Relaxed structures: Fm-3m K2S(110) on Pca21 ZrO2(110)

1 cell of K2S(110) on 1 of ZrO2(110), with [1-10] along [001]; the film is strained by −0.8% and −2.4% in the plane and +1.5% along its normal. The learned potential PET-MAD placed the film on the substrate, for up to three pairs of terminations. DFT then relaxed up to 6 Å on each side of the interface, with the rest of the substrate held and the rest of the film rigid, and the same atoms of each slab alone.

The interface (14 K, 40 O, 7 S and 20 Zr atoms), relaxed in r2SCAN+rVV10:
81
Lattice="5.0854 0 0 0 7.3101 0 0 0 48" pbc="T T F"
O 1.215 3.359 6.625
O 3.441 0.464 6.657
O 3.852 3.262 6.832
Zr 5.019 1.582 7.106
Zr 0.037 4.946 7.073
O 0.856 6.869 7.167
O 3.312 5.369 7.986
Zr 2.553 3.383 8.409
Zr 2.57 7.21 8.422
O 1.28 1.692 8.734
O 0.772 4.556 8.847
O 3.845 1.618 8.854
O 1.264 6.861 10.227
O 3.262 3.972 10.276
O 3.811 6.755 10.39
Zr 0.03 1.262 10.541
Zr 5.068 5.088 10.685
O 0.712 3.098 11.141
O 3.252 1.59 11.593
Zr 2.551 6.93 12.105
Zr 2.551 3.395 12.23
O 1.272 5.247 12.356
O 0.709 0.697 12.451
O 3.814 5.114 12.484
O 3.252 0.184 13.934
O 1.272 3.077 13.902
O 3.814 2.944 14.029
Zr 0.008 4.796 14.156
Zr 0.008 1.261 14.281
O 0.709 6.601 14.793
O 3.252 5.098 15.245
Zr 2.551 3.129 15.757
Zr 2.551 6.904 15.882
O 1.272 1.446 16.008
O 3.814 1.312 16.136
O 0.709 4.205 16.104
O 3.252 3.693 17.586
O 1.272 6.585 17.554
O 3.814 6.452 17.681
Zr 0.008 0.994 17.808
Zr 0.008 4.769 17.933
O 0.709 2.799 18.445
O 3.251 1.286 18.901
Zr 2.543 6.623 19.398
Zr 2.56 3.127 19.485
O 1.265 4.96 19.659
O 0.708 0.394 19.776
O 3.809 4.835 19.806
O 1.262 2.785 21.142
O 3.805 2.683 21.238
O 3.294 7.098 21.255
Zr 5.036 0.965 21.604
Zr 5.066 4.497 21.576
O 0.723 6.29 22.175
Zr 2.452 2.805 22.847
O 3.356 4.777 22.852
O 1.249 1.138 23.181
Zr 2.493 6.742 23.163
O 3.709 1.147 23.39
O 0.805 3.815 23.384
K 5.08 1.175 25.508
K 4.911 4.74 25.473
S 2.414 6.497 25.727
K 2.447 1.052 28.248
S 4.976 2.893 28.224
K 2.427 4.702 28.262
K 4.98 1.091 30.864
K 4.981 4.699 30.865
S 2.438 6.55 30.864
K 2.439 1.043 33.508
S 4.981 2.895 33.507
K 2.438 4.746 33.507
K 4.98 1.091 36.15
S 2.438 6.55 36.15
K 4.981 4.699 36.151
K 2.435 1.057 38.741
K 2.435 4.735 38.738
S 4.975 2.896 38.852
S 2.435 6.551 41.242
K 4.978 0.971 41.42
K 4.98 4.825 41.417

The strained slab of Fm-3m K2S(110) alone (14 K and 7 S atoms), relaxed in r2SCAN+rVV10:
21
Lattice="5.0854 0 0 0 7.3101 0 0 0 30.24" pbc="T T F"
K 4.991 0.955 7.207
K 4.992 4.809 7.209
S 2.448 6.535 7.385
S 4.989 2.881 9.775
K 2.449 1.042 9.885
K 2.449 4.719 9.888
K 4.993 1.076 12.477
K 4.994 4.684 12.477
S 2.451 6.535 12.476
K 2.451 1.028 15.12
S 4.994 2.88 15.119
K 2.45 4.731 15.119
K 4.993 1.076 17.762
K 4.994 4.684 17.763
S 2.451 6.535 17.762
K 2.448 1.042 20.354
K 2.447 4.72 20.351
S 4.988 2.881 20.465
S 2.448 6.536 22.855
K 4.991 0.956 23.033
K 4.992 4.81 23.029

The interface (14 K, 40 O, 7 S and 20 Zr atoms), relaxed in r2SCAN+rVV10:
81
Lattice="5.0854 0 0 0 7.3101 0 0 0 50.4" pbc="T T F"
O 2.822 5.507 7.551
Zr 2.353 3.627 8.318
O 3.853 1.583 8.421
O 1.371 1.667 8.44
Zr 2.623 7.285 8.483
O 0.573 4.38 8.582
O 1.244 6.842 9.939
O 3.165 4.057 10.022
Zr 0.017 1.344 10.057
O 3.82 6.774 10.115
Zr 0.008 5.056 10.377
O 0.665 3.089 10.901
O 3.212 1.618 11.266
Zr 2.52 6.98 11.854
Zr 2.534 3.383 11.983
O 1.275 5.254 12.091
O 0.701 0.701 12.161
O 3.812 5.104 12.206
O 1.272 3.077 13.623
O 3.252 0.184 13.655
O 3.814 2.944 13.751
Zr 0.008 4.796 13.877
Zr 0.008 1.261 14.002
O 0.709 6.601 14.514
O 3.252 5.098 14.966
Zr 2.551 3.129 15.478
Zr 2.551 6.904 15.603
O 1.272 1.446 15.73
O 0.709 4.205 15.825
O 3.814 1.312 15.857
O 3.252 3.693 17.308
O 1.272 6.585 17.275
O 3.814 6.452 17.403
Zr 0.008 0.994 17.529
Zr 0.008 4.769 17.654
O 0.709 2.799 18.166
O 3.252 1.297 18.618
Zr 2.551 6.637 19.13
Zr 2.551 3.102 19.255
O 1.272 4.954 19.382
O 0.709 0.403 19.477
O 3.814 4.821 19.51
O 1.272 2.798 20.924
O 3.256 7.147 20.943
O 3.811 2.695 21.059
Zr 0.027 4.489 21.183
Zr 5.058 0.968 21.279
O 0.721 6.308 21.779
O 3.428 4.831 22.514
Zr 2.581 2.845 22.835
O 1.234 1.192 23.037
Zr 2.475 6.634 22.951
O 3.738 1.015 23.052
O 0.811 3.902 23.193
O 1.123 6.283 24.514
O 3.438 3.119 24.631
Zr 5.052 0.636 24.698
Zr 4.755 4.695 24.735
O 3.645 6.4 24.759
O 0.355 1.248 26.397
K 2.596 2.566 27.102
S 0.021 4.552 27.144
K 2.346 6.552 27.077
K 0.057 2.49 29.596
S 2.594 0.735 29.794
K 0.022 6.247 29.81
K 2.585 2.5 32.358
S 0.042 4.351 32.357
K 2.583 6.203 32.357
S 2.584 0.697 34.999
K 0.041 2.548 35
K 0.042 6.155 35.001
K 2.585 2.5 37.644
S 0.042 4.351 37.642
K 2.583 6.203 37.642
K 0.038 2.537 40.231
K 0.038 6.169 40.234
S 2.579 0.698 40.345
S 0.039 4.353 42.735
K 2.583 2.627 42.91
K 2.581 6.083 42.913
